Relaxed structures from a DFT study of these cases:
- tris(acetylacetonato)ruthenium adsorbed on a full inhibitor layer of acetic acid (bound by AcOH + NH2* → C2H3O2* + NH3; 4.3 per nm²) on amorphous Si3N4 with 4.3 NH2 and 4.3 NH per nm²
- the reaction N-H* + Ru(acac)3 → N-Ru(acac)2* + Hacac (Ru(acac)3 = tris(acetylacetonato)ruthenium) at a full inhibitor layer of acetic acid (bound by AcOH + NH2* → C2H3O2* + NH3; 4.3 per nm²) on amorphous Si3N4 with 4.3 NH2 and 4.3 NH per nm²
- the reaction [C2H3O2]* + Ru(acac)3 → acac* + [C2H3O2]Ru(acac)2 (Ru(acac)3 = tris(acetylacetonato)ruthenium) at a full inhibitor layer of acetic acid (bound by AcOH + NH2* → C2H3O2* + NH3; 4.3 per nm²) on amorphous Si3N4 with 4.3 NH2 and 4.3 NH per nm²
- tris(acetylacetonato)ruthenium adsorbed on a full inhibitor layer of acetic acid (bound by AcOH + NH2* → C2H3O2* + NH3; 4.3 per nm²), less one molecule per cell, on amorphous Si3N4 with 4.3 NH2 and 4.3 NH per nm²
- the reaction N-H* + Ru(acac)3 → N-Ru(acac)2* + Hacac (Ru(acac)3 = tris(acetylacetonato)ruthenium) at a full inhibitor layer of acetic acid (bound by AcOH + NH2* → C2H3O2* + NH3; 4.3 per nm²), less one molecule per cell, on amorphous Si3N4 with 4.3 NH2 and 4.3 NH per nm²
- the reaction [C2H3O2]* + Ru(acac)3 → acac* + [C2H3O2]Ru(acac)2 (Ru(acac)3 = tris(acetylacetonato)ruthenium) at a full inhibitor layer of acetic acid (bound by AcOH + NH2* → C2H3O2* + NH3; 4.3 per nm²), less one molecule per cell, on amorphous Si3N4 with 4.3 NH2 and 4.3 NH per nm²

They can include metastable forms and reference structures, such as a clean host or a free molecule. Learned potentials proposed many of the starting structures, and made any amorphous part.

A slab (C23H53N42O14RuSi31, net moment 1 μB), relaxed in r2SCAN+rVV10 with the first 39 atoms held:
164
Lattice="10.7284 0 0 0.5929 10.8538 0 0 0 30" pbc="T T F"
H 2.188 4.547 6
H 5.754 2.33 6.18
H 10.494 4.261 6.169
H 3.997 7.335 6.398
H 6.981 8.052 6.418
H 3.483 2.948 6.589
H 6.258 10.457 6.727
H 5.228 4.859 6.786
Si 1.007 4.577 6.898
H 1.956 8.568 7.009
H 10.335 1.802 7.178
N 3.734 6.919 7.282
Si 5.192 1.868 7.478
N 3.711 2.662 7.536
N 8.811 6.255 7.483
H 2.967 10.382 7.474
N 5.474 0.144 7.553
H 8.732 0.884 7.606
H 11.187 8.916 7.608
N 0.959 6.191 7.706
Si 7.428 7.49 7.714
N 8.138 0.096 7.828
Si 4.791 5.75 7.882
Si 2.231 7.385 7.867
N 10.335 8.554 8.019
N 1.193 3.546 8.275
Si 10.277 6.88 8.401
N 3.258 10.443 8.433
Si 10.619 2.415 8.501
N 6.178 6.616 8.522
Si 6.697 0.455 8.707
N 6.376 2.136 8.839
Si 2.889 3.427 8.774
Si 9.291 9.658 8.783
Si 8.696 4.95 8.914
N 7.897 8.588 8.904
N 9.094 3.269 8.985
N 3.942 4.813 9.137
N 2.371 7.853 9.543
Si 2.258 0.796 9.615
N 0.538 1.145 9.572
Si 3.475 9.262 9.636
Si 7.489 3.033 9.837
N 9.799 5.962 9.786
N 7.274 4.743 9.892
N 3.088 2.261 9.988
N 4.974 8.641 10.012
Si 6.632 8.922 10.028
Si 6.422 6.202 10.213
N 7.109 10.53 10.338
N 9.651 10.512 10.312
Si 3.939 5.085 10.832
N 3.4 10.56 10.814
Si 10.52 0.27 10.91
Si 1.97 7.069 11.108
N 7.033 7.596 11.085
N 5.012 6.29 11.24
N 2.312 5.341 11.28
N 7.75 2.46 11.462
Si 10.037 5.753 11.451
Si 8.436 10.307 11.5
Si 3.664 2.45 11.607
N 4.666 3.788 11.638
Si 4.706 7.948 11.626
N 0.951 9.689 11.64
N 0.386 7.054 11.745
N 10.534 4.114 11.8
N 3.038 8.001 12.143
N 4.736 1.253 12.183
N 10.457 1.373 12.281
Si 9.404 2.798 12.297
Si 1.449 4.229 12.317
Si 4.352 10.711 12.265
Si 10.644 8.556 12.449
N 8.962 8.84 12.372
Si 6.438 1.697 12.481
N 2.212 2.683 12.539
N 8.734 6.028 12.522
Si 7.929 7.494 12.509
H 4.882 4.097 12.585
N 5.253 9.293 12.599
N 7.389 0.352 12.874
Si 2.134 9.361 12.86
Si 1.256 1.405 13.212
H 8.496 5.291 13.184
N 2.915 10.847 13.329
H 5.699 9.213 13.501
H 7.803 10.662 13.707
N 8.971 3.321 13.849
O 6.251 2.654 13.866
O 1.368 4.84 13.897
O 6.999 7.653 13.897
N 0.878 8.771 13.887
O 3.59 4.846 14.215
H 8.068 3.218 14.275
H 9.65 3.769 14.445
H 9.366 0.413 14.549
O 0.859 1.905 14.743
C 2.467 4.839 14.679
O 6.794 5.576 14.734
C 6.411 6.717 14.689
H 0.981 8.131 14.663
H 4.461 7.543 14.78
C 5.879 2.059 15.025
O 5.694 0.866 15.112
H 10.457 6.236 15.175
C 5.271 7.288 15.47
H 9.423 7.62 15.518
C 9.789 0.506 15.552
C 10.576 1.766 15.639
H 11.035 10.496 15.697
H 3.072 0.241 15.833
H 5.13 3.864 15.833
C 9.752 6.649 15.903
H 8.895 5.984 15.974
H 5.567 8.209 15.976
C 5.762 3.033 16.148
C 2.167 4.853 16.135
H 4.892 6.56 16.181
H 8.998 0.514 16.299
H 6.745 3.462 16.357
H 1.226 4.351 16.357
O 10.394 2.64 16.453
H 2.11 5.889 16.475
H 2.988 4.386 16.676
C 3.155 0.541 16.881
H 3.021 1.62 16.942
H 5.377 2.531 17.032
H 4.162 0.271 17.203
C 10.432 6.849 17.223
O 0.752 7.588 17.181
O 2.875 9.379 17.679
C 2.732 10.657 17.691
H 4.78 4.971 18.118
H 1.138 1.579 18.237
H 9.044 5.598 18.21
H 6.134 6.11 18.246
C 1.122 0.503 18.337
C 9.913 6.226 18.356
O 3.179 6.766 18.557
H 9.571 1.772 18.798
C 5.27 5.692 18.77
Ru 1.773 8.193 18.827
C 11.31 10.813 18.961
C 4.305 6.783 19.151
O 11.09 9.572 19.152
C 9.639 0.891 19.436
H 8.686 0.365 19.465
H 5.645 5.18 19.658
C 10.449 6.267 19.653
O 0.729 6.943 20.019
C 4.703 7.701 20.136
O 2.692 8.943 20.419
H 9.872 1.219 20.454
H 5.703 7.577 20.532
H 8.751 5.31 20.572
H 10.262 4.409 20.675
C 9.826 5.411 20.719
C 3.908 8.68 20.728
H 4.38 10.562 21.601
H 10.034 5.83 21.701
C 4.446 9.503 21.861
H 5.477 9.253 22.1
H 3.821 9.352 22.743

A slab (C23H53N42O14RuSi31, net moment 1 μB), relaxed in r2SCAN+rVV10 with the first 39 atoms held:
164
Lattice="10.7284 0 0 0.5929 10.8538 0 0 0 30" pbc="T T F"
H 2.188 4.547 6
H 5.754 2.33 6.18
H 10.494 4.261 6.169
H 3.997 7.335 6.398
H 6.981 8.052 6.418
H 3.483 2.948 6.589
H 6.258 10.457 6.727
H 5.228 4.859 6.786
Si 1.007 4.577 6.898
H 1.956 8.568 7.009
H 10.335 1.802 7.178
N 3.734 6.919 7.282
Si 5.192 1.868 7.478
N 3.711 2.662 7.536
N 8.811 6.255 7.483
H 2.967 10.382 7.474
N 5.474 0.144 7.553
H 8.732 0.884 7.606
H 11.187 8.916 7.608
N 0.959 6.191 7.706
Si 7.428 7.49 7.714
N 8.138 0.096 7.828
Si 4.791 5.75 7.882
Si 2.231 7.385 7.867
N 10.335 8.554 8.019
N 1.193 3.546 8.275
Si 10.277 6.88 8.401
N 3.258 10.443 8.433
Si 10.619 2.415 8.501
N 6.178 6.616 8.522
Si 6.697 0.455 8.707
N 6.376 2.136 8.839
Si 2.889 3.427 8.774
Si 9.291 9.658 8.783
Si 8.696 4.95 8.914
N 7.897 8.588 8.904
N 9.094 3.269 8.985
N 3.942 4.813 9.137
N 2.371 7.853 9.543
Si 2.26 0.797 9.613
N 0.54 1.14 9.566
Si 3.477 9.262 9.637
Si 7.492 3.034 9.832
N 9.806 5.957 9.783
N 7.27 4.741 9.882
N 3.086 2.263 9.99
N 4.976 8.648 10.035
Si 6.635 8.919 10.035
Si 6.419 6.199 10.215
N 7.105 10.53 10.342
N 9.645 10.519 10.315
Si 3.928 5.093 10.828
N 3.408 10.562 10.81
Si 10.524 0.261 10.903
Si 1.956 7.078 11.111
N 7.036 7.591 11.086
N 5.006 6.292 11.233
N 2.298 5.347 11.275
Si 10.03 5.75 11.448
N 7.762 2.464 11.458
Si 8.428 10.324 11.51
Si 3.664 2.453 11.609
N 4.653 3.798 11.64
Si 4.696 7.939 11.642
N 0.953 9.675 11.622
N 10.522 4.11 11.814
N 11.099 7.058 11.757
N 4.741 1.255 12.177
N 3.028 8 12.152
N 10.477 1.363 12.271
Si 9.415 2.778 12.296
Si 1.443 4.233 12.314
Si 4.371 10.703 12.255
N 8.946 8.853 12.376
Si 6.438 1.725 12.479
N 2.214 2.698 12.544
N 8.693 5.992 12.475
Si 7.932 7.487 12.503
Si 10.628 8.568 12.457
H 4.884 4.114 12.579
N 5.273 9.277 12.622
N 7.391 0.385 12.889
Si 2.126 9.364 12.859
Si 1.279 1.394 13.189
H 8.587 5.3 13.215
N 2.931 10.842 13.311
H 5.497 9.133 13.599
H 7.794 10.681 13.709
O 6.235 2.75 13.811
N 9 3.305 13.883
O 1.331 4.891 13.875
O 6.978 7.473 13.907
N 0.852 8.821 13.889
O 3.528 5.272 14.174
H 8.402 2.718 14.445
H 9.819 3.563 14.42
C 2.389 5.313 14.59
O 0.73 1.759 14.728
H 0.89 8.246 14.717
C 5.781 2.256 14.984
C 7.565 7.184 15.091
O 5.607 1.072 15.168
O 8.765 7.201 15.239
H 9.336 9.809 15.236
H 3.9 10.189 15.363
H 9.309 0.563 15.596
H 4.938 4.1 15.602
O 2.673 2.367 15.694
H 4.203 8.47 15.719
C 1.486 2.168 15.769
H 5.628 6.53 15.765
C 1.995 5.809 15.942
H 0.987 6.219 15.94
H 7.617 0.117 15.995
C 5.594 3.327 16.005
C 9.242 10.625 15.961
C 4.274 9.483 16.114
H 6.566 3.786 16.208
C 6.582 6.859 16.172
H 2.699 6.552 16.312
H 5.311 9.765 16.299
H 2.01 4.957 16.63
H 10.468 2.888 16.76
H 7.012 6.098 16.82
H 6.426 7.753 16.779
H 5.172 2.906 16.912
C 0.651 2.339 16.999
H 9.644 5.336 17.044
C 3.428 9.629 17.338
C 9.712 10.118 17.286
H 0.356 1.348 17.354
O 10.968 9.89 17.355
O 2.64 8.668 17.599
H 3.717 0.659 17.746
H 1.216 2.853 17.773
C 9.594 5.322 18.134
O 10.865 7.286 18.062
H 7.769 10.204 18.123
C 3.558 10.813 18.09
C 8.793 9.92 18.328
H 8.628 5.756 18.411
H 9.639 4.304 18.517
C 10.664 6.201 18.712
Ru 1.059 8.863 18.854
C 2.227 0.309 19.214
H 3.296 2.175 19.444
C 9.062 9.439 19.615
O 1.825 10.515 19.699
C 0.604 5.816 19.874
C 2.576 1.555 19.977
O 10.193 9.025 20.047
H 1.667 2.127 20.174
H 6.999 9.691 20.215
H 0.366 4.839 20.274
O 1.948 7.743 20.263
C 1.581 6.561 20.556
C 7.957 9.385 20.63
H 2.994 1.276 20.947
H 7.877 8.37 21.024
H 8.207 10.034 21.473
H 3.357 6.083 21.634
C 2.279 5.958 21.741
H 2.043 4.903 21.866
H 1.981 6.5 22.642

A slab (C8H32N42O8Si31), relaxed in r2SCAN+rVV10 with the first 39 atoms held:
121
Lattice="10.7284 0 0 0.5929 10.8538 0 0 0 25" pbc="T T F"
H 2.188 4.547 6
H 5.754 2.33 6.18
H 10.494 4.261 6.169
H 3.997 7.335 6.398
H 6.981 8.052 6.418
H 3.483 2.948 6.589
H 6.258 10.457 6.727
H 5.228 4.859 6.786
Si 1.007 4.577 6.898
H 1.956 8.568 7.009
H 10.335 1.802 7.179
N 3.734 6.919 7.282
Si 5.192 1.868 7.478
N 3.711 2.662 7.536
N 8.811 6.255 7.483
H 2.967 10.382 7.474
N 5.474 0.144 7.553
H 8.732 0.884 7.606
H 11.187 8.916 7.608
N 0.959 6.191 7.706
Si 7.428 7.49 7.714
N 8.138 0.096 7.828
Si 4.791 5.75 7.882
Si 2.231 7.385 7.867
N 10.335 8.554 8.019
N 1.193 3.546 8.275
Si 10.277 6.88 8.401
N 3.258 10.443 8.433
Si 10.619 2.415 8.501
N 6.178 6.616 8.522
Si 6.697 0.455 8.707
N 6.376 2.136 8.839
Si 2.889 3.427 8.774
Si 9.291 9.658 8.783
Si 8.696 4.95 8.914
N 7.897 8.588 8.904
N 9.094 3.269 8.985
N 3.942 4.813 9.137
N 2.371 7.853 9.543
Si 2.259 0.797 9.614
N 0.538 1.14 9.564
Si 3.479 9.263 9.638
Si 7.493 3.033 9.833
N 9.803 5.959 9.784
N 7.271 4.74 9.884
N 3.085 2.263 9.992
N 4.977 8.646 10.031
Si 6.637 8.918 10.036
Si 6.42 6.199 10.213
N 7.107 10.53 10.344
N 9.647 10.513 10.316
Si 3.931 5.092 10.828
N 3.406 10.563 10.812
Si 10.523 0.264 10.903
Si 1.959 7.075 11.107
N 7.042 7.587 11.08
N 5.007 6.292 11.233
N 2.3 5.344 11.275
Si 10.029 5.751 11.449
N 7.764 2.46 11.456
Si 8.43 10.32 11.513
Si 3.666 2.452 11.61
N 4.656 3.797 11.636
Si 4.697 7.941 11.64
N 0.951 9.682 11.631
N 11.102 7.057 11.748
N 10.521 4.111 11.81
N 3.028 7.998 12.148
N 4.741 1.255 12.184
N 10.48 1.366 12.269
Si 9.415 2.776 12.296
Si 1.442 4.229 12.307
Si 4.365 10.706 12.262
Si 10.63 8.565 12.447
N 8.948 8.846 12.378
Si 6.443 1.721 12.486
N 2.214 2.698 12.546
N 8.707 6 12.496
Si 7.928 7.483 12.505
H 4.904 4.105 12.574
N 5.266 9.282 12.612
N 7.398 0.381 12.89
Si 2.128 9.36 12.859
Si 1.279 1.392 13.193
H 8.591 5.309 13.235
N 2.928 10.837 13.321
H 5.539 9.148 13.576
H 7.84 10.699 13.733
O 6.244 2.753 13.805
N 9.006 3.303 13.88
O 1.324 4.894 13.873
O 6.926 7.504 13.857
N 0.857 8.79 13.888
O 3.52 5.276 14.173
H 9.816 3.605 14.407
H 8.433 2.707 14.458
C 2.38 5.304 14.586
H 0.934 8.108 14.627
O 0.732 1.746 14.735
C 5.843 2.253 15.001
C 7.276 7.129 15.11
O 5.712 1.067 15.197
O 8.407 6.853 15.422
H 4.869 4.015 15.637
H 5.286 6.531 15.566
O 2.651 2.445 15.691
C 1.487 2.14 15.779
C 5.639 3.336 16.006
C 2.006 5.781 15.958
H 0.95 6.033 16.031
C 6.086 7.122 16.018
H 6.563 3.912 16.106
H 5.716 8.145 16.125
H 2.631 6.63 16.234
H 2.225 4.968 16.655
H 10.578 2.868 16.932
C 0.684 2.172 17.044
H 5.34 2.909 16.958
H 6.359 6.731 16.993
H 0.251 1.188 17.225
H 1.309 2.471 17.881

A slab (C8H32N42O8Si31), relaxed in r2SCAN+rVV10 with the first 39 atoms held:
121
Lattice="10.7284 0 0 0.5929 10.8538 0 0 0 25" pbc="T T F"
H 2.188 4.547 6
H 5.754 2.33 6.18
H 10.494 4.261 6.169
H 3.997 7.335 6.398
H 6.981 8.052 6.418
H 3.483 2.948 6.589
H 6.258 10.457 6.727
H 5.228 4.859 6.786
Si 1.007 4.577 6.898
H 1.956 8.568 7.009
H 10.335 1.802 7.179
N 3.734 6.919 7.282
Si 5.192 1.868 7.478
N 3.711 2.662 7.536
N 8.811 6.255 7.483
H 2.967 10.382 7.474
N 5.474 0.144 7.553
H 8.732 0.884 7.606
H 11.187 8.916 7.608
N 0.959 6.191 7.706
Si 7.428 7.49 7.714
N 8.138 0.096 7.828
Si 4.791 5.75 7.882
Si 2.231 7.385 7.867
N 10.335 8.554 8.019
N 1.193 3.546 8.275
Si 10.277 6.88 8.401
N 3.258 10.443 8.433
Si 10.619 2.415 8.501
N 6.178 6.616 8.522
Si 6.697 0.455 8.707
N 6.376 2.136 8.839
Si 2.889 3.427 8.774
Si 9.291 9.658 8.783
Si 8.696 4.95 8.914
N 7.897 8.588 8.904
N 9.094 3.269 8.985
N 3.942 4.813 9.137
N 2.371 7.853 9.543
Si 2.259 0.796 9.614
N 0.538 1.14 9.565
Si 3.48 9.262 9.638
Si 7.493 3.032 9.834
N 9.8 5.96 9.784
N 7.271 4.741 9.886
N 3.085 2.263 9.991
N 4.977 8.643 10.029
Si 6.637 8.919 10.036
Si 6.421 6.199 10.214
N 7.107 10.531 10.343
N 9.646 10.514 10.316
Si 3.933 5.091 10.829
N 3.405 10.562 10.813
Si 10.521 0.267 10.903
Si 1.962 7.073 11.105
N 7.041 7.589 11.084
N 5.009 6.291 11.236
N 2.302 5.343 11.273
Si 10.029 5.751 11.448
N 7.762 2.458 11.456
Si 8.429 10.32 11.513
Si 3.667 2.451 11.609
N 4.658 3.795 11.635
Si 4.701 7.942 11.639
N 0.952 9.685 11.63
N 11.105 7.057 11.744
N 10.523 4.11 11.804
N 3.03 7.997 12.147
N 4.74 1.255 12.185
N 10.478 1.367 12.271
Si 9.411 2.779 12.299
Si 1.441 4.226 12.3
Si 4.365 10.706 12.264
Si 10.633 8.564 12.439
N 8.951 8.846 12.377
Si 6.442 1.72 12.488
N 2.214 2.698 12.543
N 8.714 6.004 12.503
Si 7.931 7.483 12.509
H 4.903 4.101 12.573
N 5.265 9.283 12.611
N 7.394 0.377 12.89
Si 2.129 9.359 12.856
Si 1.278 1.394 13.192
H 8.611 5.327 13.258
N 2.925 10.838 13.321
H 5.573 9.157 13.565
H 7.839 10.698 13.734
O 6.246 2.751 13.808
N 9.001 3.319 13.87
O 1.322 4.892 13.87
O 6.952 7.54 13.873
N 0.859 8.781 13.885
O 3.519 5.266 14.156
H 8.346 2.804 14.435
H 9.793 3.611 14.426
C 2.381 5.294 14.577
H 0.953 8.078 14.604
O 0.735 1.759 14.735
C 5.831 2.252 15.002
C 7.086 6.923 15.072
O 5.69 1.067 15.194
O 8.069 6.308 15.399
H 5.002 6.694 15.369
H 4.899 4.042 15.625
O 2.666 2.444 15.674
C 1.498 2.16 15.769
C 5.857 7.114 15.906
C 5.636 3.335 16.01
C 2.021 5.769 15.955
H 5.673 8.182 16.047
H 6.575 3.882 16.138
H 0.955 5.963 16.056
H 2.603 6.658 16.199
H 2.31 4.984 16.658
H 5.298 2.91 16.949
H 10.597 2.924 16.915
H 5.976 6.626 16.869
C 0.7 2.225 17.038
H 0.262 1.247 17.241
H 1.332 2.537 17.864

A slab (C8H32N42O8Si31), relaxed in r2SCAN+rVV10 with the first 39 atoms held:
121
Lattice="10.7284 0 0 0.5929 10.8538 0 0 0 25" pbc="T T F"
H 2.188 4.547 6
H 5.754 2.33 6.18
H 10.494 4.261 6.169
H 3.997 7.335 6.398
H 6.981 8.052 6.418
H 3.483 2.948 6.589
H 6.258 10.457 6.727
H 5.228 4.859 6.786
Si 1.007 4.577 6.898
H 1.956 8.568 7.009
H 10.335 1.802 7.179
N 3.734 6.919 7.282
Si 5.192 1.868 7.478
N 3.711 2.662 7.536
N 8.811 6.255 7.483
H 2.967 10.382 7.474
N 5.474 0.144 7.553
H 8.732 0.884 7.606
H 11.187 8.916 7.608
N 0.959 6.191 7.706
Si 7.428 7.49 7.714
N 8.138 0.096 7.828
Si 4.791 5.75 7.882
Si 2.231 7.385 7.867
N 10.335 8.554 8.019
N 1.193 3.546 8.275
Si 10.277 6.88 8.401
N 3.258 10.443 8.433
Si 10.619 2.415 8.501
N 6.178 6.616 8.522
Si 6.697 0.455 8.707
N 6.376 2.136 8.839
Si 2.889 3.427 8.774
Si 9.291 9.658 8.783
Si 8.696 4.95 8.914
N 7.897 8.588 8.904
N 9.094 3.269 8.985
N 3.942 4.813 9.137
N 2.371 7.853 9.543
Si 2.258 0.795 9.614
N 0.537 1.143 9.566
Si 3.476 9.263 9.642
Si 7.488 3.033 9.84
N 9.799 5.965 9.785
N 7.275 4.747 9.896
N 3.084 2.262 9.989
N 4.975 8.639 10.004
Si 6.626 8.929 10.015
Si 6.408 6.202 10.215
N 7.107 10.532 10.342
N 9.649 10.519 10.309
Si 3.932 5.084 10.83
N 3.393 10.563 10.817
Si 10.523 0.269 10.903
Si 1.986 7.082 11.109
N 6.982 7.619 11.114
N 5 6.286 11.232
N 2.306 5.346 11.277
Si 10.047 5.754 11.445
N 7.754 2.451 11.461
Si 8.437 10.314 11.503
Si 3.664 2.444 11.608
N 4.659 3.785 11.631
Si 4.749 7.95 11.645
N 0.949 9.688 11.635
N 0.396 7.056 11.743
N 10.525 4.111 11.804
N 3.057 8.024 12.137
N 4.73 1.241 12.186
N 10.465 1.371 12.27
Si 9.405 2.782 12.29
Si 1.445 4.231 12.305
N 8.959 8.829 12.339
Si 4.332 10.706 12.286
Si 10.639 8.559 12.434
Si 6.43 1.699 12.497
N 2.211 2.698 12.541
N 8.737 6.018 12.505
Si 7.932 7.484 12.509
H 4.911 4.095 12.567
N 5.202 9.279 12.692
N 7.347 0.326 12.885
Si 2.127 9.359 12.862
H 6.131 9.504 13.021
Si 1.263 1.403 13.192
H 8.535 5.272 13.171
N 2.896 10.849 13.327
O 6.256 2.741 13.806
H 7.915 10.678 13.769
N 8.986 3.328 13.864
O 1.33 4.896 13.875
O 6.968 7.382 13.869
N 0.859 8.769 13.885
O 3.533 5.27 14.127
H 8.301 2.815 14.396
H 9.797 3.523 14.436
C 2.404 5.295 14.567
H 0.959 8.062 14.598
O 0.711 1.769 14.731
C 5.734 2.276 14.982
C 6.819 8.172 14.951
O 7.463 9.176 15.129
O 5.479 1.113 15.154
H 4.914 7.298 15.299
H 4.987 4.177 15.551
O 2.605 2.521 15.697
C 1.459 2.158 15.783
C 5.774 7.638 15.877
C 5.588 3.375 15.983
C 2.073 5.771 15.952
H 1.005 5.922 16.093
H 6.576 3.787 16.203
H 2.624 6.687 16.164
H 6.174 6.763 16.396
H 5.498 8.4 16.6
H 2.423 5.007 16.651
H 5.122 2.989 16.884
H 10.479 2.676 16.956
C 0.67 2.096 17.057
H 0.368 1.063 17.239
H 1.264 2.466 17.888

A slab (C23H53N42O14RuSi31, net moment 1 μB), relaxed in r2SCAN+rVV10 with the first 39 atoms held:
164
Lattice="10.7284 0 0 0.5929 10.8538 0 0 0 30" pbc="T T F"
H 2.188 4.547 6
H 5.754 2.33 6.18
H 10.494 4.261 6.169
H 3.997 7.335 6.398
H 6.981 8.052 6.417
H 3.483 2.948 6.589
H 6.258 10.457 6.727
H 5.228 4.859 6.786
Si 1.007 4.577 6.898
H 1.956 8.568 7.009
H 10.335 1.802 7.178
N 3.734 6.919 7.282
Si 5.192 1.868 7.478
N 3.711 2.662 7.536
N 8.811 6.255 7.483
H 2.967 10.382 7.474
N 5.474 0.144 7.553
H 8.732 0.884 7.606
H 11.187 8.916 7.608
N 0.959 6.191 7.706
Si 7.428 7.49 7.714
N 8.138 0.096 7.828
Si 4.791 5.75 7.882
Si 2.231 7.385 7.867
N 10.335 8.554 8.019
N 1.193 3.546 8.275
Si 10.277 6.88 8.401
N 3.258 10.443 8.433
Si 10.619 2.415 8.501
N 6.178 6.616 8.522
Si 6.697 0.455 8.707
N 6.376 2.136 8.839
Si 2.889 3.427 8.774
Si 9.291 9.658 8.783
Si 8.696 4.95 8.914
N 7.897 8.588 8.904
N 9.094 3.269 8.985
N 3.942 4.813 9.137
N 2.371 7.853 9.543
Si 2.248 0.792 9.609
N 0.527 1.135 9.57
Si 3.474 9.264 9.637
Si 7.493 3.033 9.833
N 9.806 5.959 9.796
N 7.276 4.747 9.894
N 3.097 2.241 9.964
N 4.971 8.641 10.003
Si 6.626 8.926 10.02
Si 6.408 6.202 10.215
N 7.111 10.53 10.347
N 9.657 10.485 10.33
Si 3.928 5.087 10.826
N 3.369 10.557 10.815
Si 10.526 0.259 10.924
Si 1.97 7.084 11.112
N 6.998 7.614 11.106
N 2.292 5.353 11.249
N 4.996 6.293 11.225
N 7.783 2.434 11.435
Si 10.036 5.755 11.468
Si 8.429 10.316 11.522
Si 3.681 2.44 11.576
N 4.689 3.769 11.562
Si 4.722 7.948 11.64
N 0.913 9.693 11.732
N 11.111 7.062 11.773
N 10.53 4.136 11.89
N 4.727 1.234 12.193
N 3.031 8.021 12.157
N 10.49 1.372 12.276
Si 9.418 2.766 12.298
Si 1.477 4.248 12.328
Si 4.312 10.705 12.278
N 8.924 8.834 12.405
Si 6.432 1.718 12.472
N 2.222 2.699 12.475
H 4.963 4.063 12.497
N 8.716 6.016 12.522
Si 7.894 7.476 12.534
Si 10.601 8.548 12.479
N 5.187 9.28 12.665
N 7.35 0.356 12.898
Si 2.114 9.347 12.923
H 6.104 9.5 13.027
Si 1.295 1.427 13.184
H 8.519 5.291 13.207
N 2.886 10.845 13.326
O 6.252 2.865 13.673
O 3.782 5.205 13.814
H 7.86 10.711 13.78
N 8.992 3.155 13.917
O 1.565 4.863 13.92
O 6.91 7.314 13.866
N 0.839 8.655 13.989
H 1.059 7.719 14.34
H 8.509 2.403 14.396
H 9.841 3.323 14.446
C 2.777 5.082 14.486
O 0.88 1.914 14.731
H 4.516 7.375 14.915
C 6.469 8.129 14.851
C 6.151 2.591 14.991
O 6.918 9.234 15.029
O 3.029 2.247 15.305
H 5.438 4.553 15.288
H 10.277 5.085 15.326
O 6.169 1.467 15.426
C 1.865 2.192 15.622
C 5.351 7.502 15.609
H 9.111 6.336 15.709
C 6.107 3.851 15.784
H 7.109 4.289 15.763
H 4.651 10.494 15.78
H 5.626 6.503 15.943
C 2.805 5.167 15.968
O 2.362 9.652 16.121
C 9.787 5.604 16.153
Ru 11.175 9.107 16.249
O 9.942 0.162 16.302
H 3.636 4.565 16.324
H 2.956 6.198 16.285
O 0.851 7.143 16.25
H 1.886 4.827 16.424
H 5.044 8.114 16.448
H 9.148 2.55 16.461
O 9.283 8.487 16.523
H 5.803 3.655 16.809
H 9.223 4.892 16.755
C 4.41 10.588 16.835
C 10.859 6.297 16.94
C 8.911 0.492 17.004
C 1.345 2.419 17.002
H 0.595 3.212 16.999
H 3.909 0.788 17.104
C 3.027 10.088 17.127
H 0.856 1.508 17.345
C 8.764 1.958 17.289
C 8.509 9.107 17.32
H 5.152 10.046 17.423
H 7.726 2.216 17.481
H 7.299 7.353 17.501
C 8.564 10.482 17.552
H 2.163 2.689 17.666
H 7.178 0.069 18.14
C 7.537 8.251 18.069
H 9.358 2.214 18.172
C 0.378 5.936 18.238
O 11.117 9.175 18.224
H 6.626 8.777 18.347
C 2.561 10.14 18.445
O 2.479 6.979 18.634
H 10.413 5.234 18.689
C 1.346 9.656 18.925
C 1.531 6.306 19.031
H 8.039 7.93 18.988
H 3.255 10.524 19.181
H 1.648 4.644 20.395
C 1.549 5.733 20.44
C 1.08 9.635 20.401
H 10.788 9.968 20.598
H 1.167 8.606 20.757
H 0.614 5.943 20.965
H 2.393 6.14 20.994
H 1.787 10.252 20.951
